Computed properties of RbGaHf2O6 (P4/mmm)

This crystal was modelled from RbAlHf2O6 (P4/mmm; itself a randomly generated crystal) by replacing Al by Ga.

How was it computed?
Structure relaxed by PBEsol in the program VASP. Also run on that structure: the hybrid HSE06 (VASP). Relaxed separately: the machine-learned potential MACE-MPA-0 and r2SCAN (VASP).

Computing times, on virtual CPUs of a shared Intel Xeon server
Method | k-points | One run
PBEsol (VASP) | 4×4×6 | 1.8 min on 1 CPU
r2SCAN (VASP) | 4×4×6 | 3.7 min on 1 CPU
HSE06 (VASP) | 3×3×4 | 5.9 min on 8 CPUs
MACE-MPA-0 | n/a | under 1 s on 1 CPU
One run is the wall time to compute the 10-atom cell from scratch, at fixed geometry with those k-points, plus any analysis of its bands, orbitals and charges, which differs between methods.

Where are the atoms?
The crystal is tetragonal (P4/mmm). Its primitive cell in POSCAR format:
RbGaHf2O6
1.0
5.9553 0 0
0 5.9553 0
0 0 4.0434
O Ga Rb Hf
6 1 1 2
Direct
0.5 0 0.5
0.7727 0.2273 0
0.2273 0.7727 0
0 0.5 0.5
0.2273 0.2273 0
0.7727 0.7727 0
0 0 0
0.5 0.5 0.5
0 0.5 0
0.5 0 0

Hf has 6 O at 2.02 to 2.11 Å; Ga has 4 O at 1.91 Å.

What does the calculation predict?
Property | Method and value
Band gap (eV) | PBEsol gives 1.65, HSE06 gives 3.29, r2SCAN gives 2.19
Formation energy (eV/atom) | PBEsol gives −2.726, MACE-MPA-0 gives −2.808, r2SCAN gives −2.928
Volume per atom (Å³) | PBEsol gives 14.34, MACE-MPA-0 gives 14.84, r2SCAN gives 14.41
Mean static permittivity | PBEsol gives 23.7
Bulk modulus (GPa) | PBEsol gives 155, MACE-MPA-0 gives 139
Harmonic-mean electron mass (m_e) | PBEsol gives 0.440
Mean electronic permittivity | PBEsol gives 4.19
Shear modulus (GPa) | PBEsol gives 82, MACE-MPA-0 gives 76

In PBEsol the gap is indirect; the valence edge is mainly O p.

What is known of its stability?
At 0 K, PBEsol finds no imaginary vibration at the zone centre.